Relaxed structures: TiNbO4

Films of TiNbO4 with (110) faces were cut to different thicknesses. Each has the bulk's composition, and bare surfaces. Indices refer to the conventional cell of the ordered crystal (I41md). On the tetragonal axes of the simpler crystal in which Ti and Nb aren't told apart, (110) is of the type {100}. The in-plane lattice was held at the bulk's, and all atoms relaxed.

TiNbO4 (I41md), relaxed in r2SCAN:
{"group": "I4_1md", "cell": {"a": 6.679, "c": 6.002}, "sites": [["Nb", "4a", 0, 0, 0.2447], ["O", "8b", 0, 0.1975, 0.5022], ["O", "8b", 0, 0.1983, 0.9969], ["Ti", "4a", 0, 0, 0.7509]]}

TiNbO4 (I41md), relaxed in PBEsol:
{"group": "I4_1md", "cell": {"a": 6.672, "c": 5.956}, "sites": [["Nb", "4a", 0, 0, 0.2448], ["O", "8b", 0, 0.1981, 0.5026], ["O", "8b", 0, 0.199, 0.9965], ["Ti", "4a", 0, 0, 0.751]]}

The (110) surface of TiNbO4 (I41md), 4.7 Å film, relaxed in r2SCAN:
12
Lattice="5.5954 0.0163 0 -2.3915 5.0586 0 0 0 17.2359" pbc="T T F"
O 3.832 2.858 6.4
O 2.146 0.483 6.485
Nb -0.597 3.933 7.383
Ti 3.419 1.395 7.511
O 1.232 4.567 8.307
O -0.402 2.02 8.367
O 2.428 2.037 8.929
O -1.597 4.549 8.869
Ti 2.224 3.925 9.725
Nb 0.599 1.404 9.853
O 5.027 0.329 10.835
O 0.95 3.012 10.751

The (110) surface of TiNbO4 (I41md), 4.7 Å film, relaxed in PBEsol:
12
Lattice="5.5787 -0.0003 0 -2.3994 5.0364 0 0 0 17.2359" pbc="T T F"
O 3.845 2.811 6.375
O 2.119 0.485 6.494
Nb -0.606 3.911 7.392
Ti 3.401 1.384 7.512
O 1.211 4.537 8.298
O -0.414 2.011 8.374
O 2.411 2.019 8.938
O -1.613 4.53 8.862
Ti 2.201 3.902 9.724
Nb 0.594 1.392 9.844
O 0.92 3.004 10.742
O 5.045 0.293 10.861

The (110) surface of TiNbO4 (I41md), 7.1 Å film, relaxed in r2SCAN:
18
Lattice="5.5954 0.0163 0 -2.3915 5.0586 0 0 0 19.5946" pbc="T T F"
O 2.29 0.357 6.478
O 3.935 2.839 6.459
Ti 3.635 1.255 7.475
Nb -0.483 3.877 7.488
O -0.199 1.928 8.22
O 1.361 4.429 8.23
O 2.604 1.936 8.808
O -1.531 4.506 8.877
Nb 0.896 1.419 9.797
Ti 2.308 3.656 9.797
O 4.727 0.555 10.718
O 0.628 3.183 10.786
O 1.826 0.649 11.374
O 3.413 3.134 11.365
Nb 3.708 1.231 12.106
Ti -0.43 3.821 12.12
O -0.663 2.22 13.117
O 0.87 4.773 13.136

The (110) surface of TiNbO4 (I41md), 7.1 Å film, relaxed in PBEsol:
18
Lattice="5.5787 -0.0003 0 -2.3994 5.0364 0 0 0 19.5946" pbc="T T F"
O 2.289 0.344 6.478
O 3.918 2.811 6.46
Ti 3.618 1.241 7.479
Nb -0.482 3.85 7.501
O -0.203 1.909 8.219
O 1.354 4.403 8.234
O 2.576 1.918 8.807
O -1.54 4.483 8.882
Nb 0.882 1.397 9.797
Ti 2.297 3.639 9.797
O 4.71 0.537 10.712
O 0.624 3.15 10.787
O 1.811 0.638 11.376
O 3.393 3.116 11.361
Nb 3.683 1.22 12.094
Ti -0.435 3.8 12.115
O -0.674 2.214 13.117
O 0.853 4.746 13.135

The (110) surface of TiNbO4 (I41md), 9.4 Å film, relaxed in r2SCAN:
24
Lattice="5.5954 0.0163 0 -2.3915 5.0586 0 0 0 21.9534" pbc="T T F"
O 2.258 0.38 6.462
O 3.907 2.843 6.455
Ti 3.535 1.313 7.507
Nb -0.545 3.914 7.5
O 1.294 4.485 8.217
O -0.331 2.002 8.34
O 2.434 1.97 8.781
O -1.617 4.597 8.814
Ti 2.242 3.724 9.782
Nb 0.806 1.435 9.931
O 4.594 0.549 10.645
O 0.684 3.299 10.774
O 3.482 3.307 11.179
O 1.796 0.541 11.308
Nb 3.603 1.443 12.022
Ti -0.556 3.716 12.171
O 1.181 4.605 13.14
O -0.364 1.962 13.172
O 2.467 2.01 13.614
O -1.503 4.477 13.736
Ti 0.738 1.305 14.446
Nb 2.253 3.922 14.454
O 5.056 0.388 15.491
O 1.11 2.835 15.499

The (110) surface of TiNbO4 (I41md), 9.4 Å film, relaxed in PBEsol:
24
Lattice="5.5787 -0.0003 0 -2.3994 5.0364 0 0 0 21.9534" pbc="T T F"
O 2.251 0.37 6.472
O 3.894 2.813 6.475
Ti 3.512 1.296 7.53
Nb -0.548 3.895 7.526
O 1.287 4.449 8.224
O -0.353 2.001 8.385
O 2.385 1.927 8.798
O -1.626 4.6 8.833
Ti 2.26 3.694 9.783
Nb 0.771 1.427 9.966
O 4.57 0.505 10.63
O 0.713 3.301 10.779
O 3.502 3.301 11.174
O 1.78 0.505 11.324
Nb 3.561 1.427 11.987
Ti -0.53 3.695 12.171
O 1.163 4.599 13.121
O -0.405 1.927 13.156
O 2.436 2.001 13.569
O -1.502 4.449 13.729
Ti 0.722 1.296 14.424
Nb 2.241 3.895 14.428
O 5.041 0.37 15.481
O 1.104 2.813 15.479
